Relaxed surfaces of Au3Pd3Hf2 (P-4m2)

Miller indices refer to the conventional cell with roughly a = 4.1 Å, c = 8.2 Å. A slab's termination, or an adsorbate's site, needn't be the most stable one. Unless it was free, the lattice is the bulk crystal's, which may come from another functional.

A (112) slab (12 Au, 8 Hf and 12 Pd atoms), relaxed in RPBE:
32
Lattice="5.8023 0 0 0 10.1898 0 0 0 22.2291" pbc="T T F"
Au 1.468 4.32 7.314
Au 0.023 6.932 7.406
Au 1.449 9.485 7.38
Pd 2.881 1.845 7.561
Pd 0.021 1.85 7.554
Pd 2.896 6.984 7.581
Hf 4.38 4.337 7.691
Hf 4.335 9.523 7.751
Hf 1.438 2.677 9.728
Hf 1.454 7.851 9.783
Pd 2.893 0.106 9.936
Pd 5.797 0.103 9.937
Au 4.34 2.6 9.942
Au 2.887 5.233 9.941
Pd 5.791 5.204 9.923
Au 4.369 7.749 9.992
Au 1.468 1.066 12.237
Pd 2.89 3.611 12.306
Au 5.788 3.582 12.288
Au 1.439 6.216 12.287
Pd 2.896 8.712 12.292
Pd 5.794 8.71 12.293
Hf 4.355 0.964 12.446
Hf 4.339 6.139 12.501
Hf 1.479 4.479 14.538
Hf 1.434 9.482 14.478
Pd 5.798 1.832 14.648
Pd 2.922 6.965 14.675
Pd 5.782 6.97 14.668
Au 2.924 1.884 14.823
Au 4.35 9.52 14.849
Au 4.369 4.495 14.915

A (112) slab with C added as an adsorbate (12 Au, 1 C, 8 Hf and 12 Pd atoms), relaxed in RPBE with the first 16 atoms held:
33
Lattice="5.8023 0 0 0 10.1898 0 0 0 22.2291" pbc="T T F"
Au 1.468 4.32 6.064
Au 1.449 9.485 6.13
Au 0.023 6.932 6.156
Pd 2.881 1.845 6.311
Pd 0.021 1.85 6.304
Pd 2.896 6.984 6.331
Hf 4.38 4.337 6.441
Hf 4.335 9.523 6.501
Hf 1.438 2.677 8.478
Hf 1.454 7.851 8.533
Pd 2.893 0.106 8.686
Pd 5.797 0.103 8.687
Au 4.34 2.6 8.692
Au 2.887 5.233 8.691
Pd 5.791 5.204 8.673
Au 4.369 7.749 8.742
Au 1.452 1.032 10.999
Au 0.018 3.58 11.01
Au 1.441 6.225 11.049
Pd 2.898 8.679 11.008
Pd 5.759 8.685 11.033
Pd 2.918 3.532 11.057
Hf 4.337 1.007 11.21
Hf 4.343 6.169 11.221
Hf 1.472 2.659 13.294
Hf 1.437 8.064 13.289
Pd 5.772 0.278 13.501
Pd 0.007 5.126 13.523
Pd 2.904 5.136 13.533
Au 4.367 2.741 13.634
Au 4.346 7.77 13.574
Au 2.96 0.243 13.719
C 1.448 6.196 14.299

A (112) slab with C added as an adsorbate (12 Au, 1 C, 8 Hf and 12 Pd atoms), relaxed in RPBE with the first 16 atoms held:
33
Lattice="5.8023 0 0 0 10.1898 0 0 0 22.2291" pbc="T T F"
Au 1.468 4.32 6.064
Au 1.449 9.485 6.13
Au 0.023 6.932 6.156
Pd 2.881 1.845 6.311
Pd 0.021 1.85 6.304
Pd 2.896 6.984 6.331
Hf 4.38 4.337 6.441
Hf 4.335 9.523 6.501
Hf 1.438 2.677 8.478
Hf 1.454 7.851 8.533
Pd 2.893 0.106 8.686
Pd 5.797 0.103 8.687
Au 4.34 2.6 8.692
Au 2.887 5.233 8.691
Pd 5.791 5.204 8.673
Au 4.369 7.749 8.742
Au 1.47 1.067 10.975
Au 0.034 3.588 11.047
Pd 2.952 3.578 11.042
Pd 2.868 8.688 11.025
Pd 5.775 8.691 11.045
Au 1.405 6.196 11.085
Hf 4.364 0.957 11.162
Hf 4.304 6.133 11.216
Hf 1.425 9.5 13.234
Pd 0.032 1.77 13.398
Hf 1.553 4.382 13.399
Pd 2.88 6.983 13.394
Pd 5.724 7.13 13.494
Au 2.971 1.839 13.559
Au 4.325 9.536 13.554
Au 4.328 4.37 13.735
C 0.108 5.474 14.474

A (112) slab (12 Au, 8 Hf and 12 Pd atoms), relaxed in RPBE with the first 16 atoms held:
32
Lattice="5.8023 0 0 0 10.1898 0 0 0 22.2291" pbc="T T F"
Au 1.468 4.32 6.064
Au 1.449 9.485 6.13
Au 0.023 6.932 6.156
Pd 2.881 1.845 6.311
Pd 0.021 1.85 6.304
Pd 2.896 6.984 6.331
Hf 4.38 4.337 6.441
Hf 4.335 9.523 6.501
Hf 1.438 2.677 8.478
Hf 1.454 7.851 8.533
Pd 2.893 0.106 8.686
Pd 5.797 0.103 8.687
Au 4.34 2.6 8.692
Au 2.887 5.233 8.691
Pd 5.791 5.204 8.673
Au 4.369 7.749 8.742
Au 1.458 1.059 10.998
Au 5.8 3.581 11.012
Au 1.437 6.174 11.011
Pd 2.884 8.663 11.04
Pd 2.918 3.542 11.052
Pd 5.776 8.674 11.057
Hf 4.347 1.006 11.221
Hf 4.338 6.186 11.25
Hf 1.429 7.849 13.239
Hf 1.481 2.795 13.261
Pd 2.907 5.337 13.442
Pd 5.779 5.34 13.443
Pd 5.786 0.27 13.458
Au 2.906 0.228 13.635
Au 4.366 2.772 13.615
Au 4.341 7.829 13.608

A (112) slab with O added as an adsorbate (12 Au, 8 Hf, 1 O and 12 Pd atoms), relaxed in RPBE with the first 16 atoms held:
33
Lattice="5.8023 0 0 0 10.1898 0 0 0 22.2291" pbc="T T F"
Au 1.468 4.32 6.064
Au 1.449 9.485 6.13
Au 0.023 6.932 6.156
Pd 2.881 1.845 6.311
Pd 0.021 1.85 6.304
Pd 2.896 6.984 6.331
Hf 4.38 4.337 6.441
Hf 4.335 9.523 6.501
Hf 1.438 2.677 8.478
Hf 1.454 7.851 8.533
Pd 2.893 0.106 8.686
Pd 5.797 0.103 8.687
Au 4.34 2.6 8.692
Au 2.887 5.233 8.691
Pd 5.791 5.204 8.673
Au 4.369 7.749 8.742
Au 1.459 1.06 10.955
Pd 2.879 3.593 11.03
Au 5.786 3.579 11.012
Au 1.437 6.211 11.022
Hf 4.35 0.955 11.143
Pd 0.004 8.671 11.064
Pd 2.88 8.675 11.065
Hf 4.335 6.146 11.283
Hf 1.471 4.453 13.266
Pd 5.787 1.906 13.372
Pd 2.884 6.848 13.44
Pd 5.798 6.85 13.419
Au 2.933 1.909 13.543
Hf 1.439 9.529 13.455
Au 4.362 9.556 13.464
Au 4.356 4.452 13.672
O 1.484 8.345 14.862

A (112) slab with O added as an adsorbate (12 Au, 8 Hf, 1 O and 12 Pd atoms), relaxed in RPBE with the first 16 atoms held:
33
Lattice="5.8023 0 0 0 10.1898 0 0 0 22.2291" pbc="T T F"
Au 1.468 4.32 6.064
Au 1.449 9.485 6.13
Au 0.023 6.932 6.156
Pd 2.881 1.845 6.311
Pd 0.021 1.85 6.304
Pd 2.896 6.984 6.331
Hf 4.38 4.337 6.441
Hf 4.335 9.523 6.501
Hf 1.438 2.677 8.478
Hf 1.454 7.851 8.533
Pd 2.893 0.106 8.686
Pd 5.797 0.103 8.687
Au 4.34 2.6 8.692
Au 2.887 5.233 8.691
Pd 5.791 5.204 8.673
Au 4.369 7.749 8.742
Au 1.454 1.075 10.971
Au 1.419 6.225 11.005
Pd 2.875 8.715 11.022
Pd 5.787 8.707 11.023
Pd 2.89 3.583 11.07
Au 5.798 3.588 11.084
Hf 4.364 0.962 11.184
Hf 4.314 6.16 11.209
Hf 1.399 9.476 13.207
Pd 0.04 1.731 13.416
Pd 5.734 7.043 13.389
Pd 2.884 7.064 13.405
Au 2.965 1.829 13.468
Hf 1.416 4.511 13.49
Au 4.274 4.591 13.557
Au 4.327 9.522 13.603
O 1.097 3.374 14.903
